Relaxed point defects in Ag3Sn (Pmmn)

Each is one defect in a periodic cell, named by the atoms that it adds and removes. Nearby atoms may have rearranged, and its site needn't be the most stable one. Unless it was free, the lattice is the bulk crystal's, which may come from another functional.

One interstitial Cu atom (Ag48CuSn16), relaxed in r2SCAN with the lattice free:
65
Lattice="-9.6257 -6.0665 0.002 -19.2534 0.0037 -0.0085 -9.6294 -12.1241 -10.5148" pbc="T T T"
Cu -28.907 -15.28 -10.339
Ag -32.483 -16.648 -9.657
Sn -13.215 -13.67 -9.713
Ag -22.853 -16.692 -9.605
Ag -18.078 -16.637 -9.615
Sn -18.059 -13.715 -9.632
Sn -22.822 -13.611 -9.633
Sn -27.483 -13.422 -9.584
Ag -27.34 -16.975 -9.468
Ag -34.899 -15.19 -8.78
Ag -25.221 -15.143 -8.78
Ag -20.472 -15.139 -8.769
Ag -30.073 -12.15 -8.78
Ag -20.38 -11.976 -8.828
Ag -15.478 -12.284 -8.677
Ag -25.175 -12.065 -8.724
Ag -30.37 -15.076 -8.372
Ag -18.095 -9.102 -7.158
Ag -22.814 -12.091 -7.078
Ag -13.238 -9.085 -7.061
Ag -18.053 -12.163 -6.972
Ag -13.175 -12.16 -7.019
Ag -27.699 -12.119 -7.026
Ag -8.416 -9.098 -7.048
Ag -23.046 -9.098 -6.92
Ag -10.849 -7.56 -6.259
Sn -30.099 -10.57 -6.207
Sn -15.641 -10.599 -6.215
Ag -15.657 -7.594 -6.222
Sn -25.311 -10.655 -6.142
Sn -20.453 -10.622 -6.089
Ag -25.302 -7.566 -6.134
Ag -20.437 -7.513 -6.051
Ag -27.702 -10.641 -4.424
Ag -18.037 -10.589 -4.368
Ag -13.254 -10.617 -4.382
Sn -22.875 -7.574 -4.366
Sn -18.037 -7.609 -4.396
Sn -13.26 -7.568 -4.42
Sn -8.442 -7.563 -4.429
Ag -22.886 -10.625 -4.346
Ag -30.104 -9.083 -3.586
Ag -20.443 -6.099 -3.551
Ag -10.842 -6.034 -3.569
Ag -25.241 -9.102 -3.539
Ag -20.471 -9.107 -3.472
Ag -15.651 -9.094 -3.52
Ag -15.679 -6.068 -3.503
Ag -25.307 -6.047 -3.526
Ag -18.001 -3.004 -2.012
Ag -22.963 -6.121 -1.841
Ag -8.437 -6.056 -1.806
Ag -18.065 -6.038 -1.789
Ag -13.296 -6.023 -1.812
Ag -13.236 -3.032 -1.767
Ag -8.417 -3.023 -1.8
Ag -3.653 -2.997 -1.846
Sn -20.659 -4.7 -1.137
Ag -1.299 -1.38 -1.112
Ag -15.646 -1.526 -0.953
Sn -25.281 -4.536 -0.935
Sn -15.639 -4.513 -0.931
Sn -10.831 -4.527 -0.909
Ag -10.815 -1.543 -0.923
Ag -6.045 -1.486 -0.936
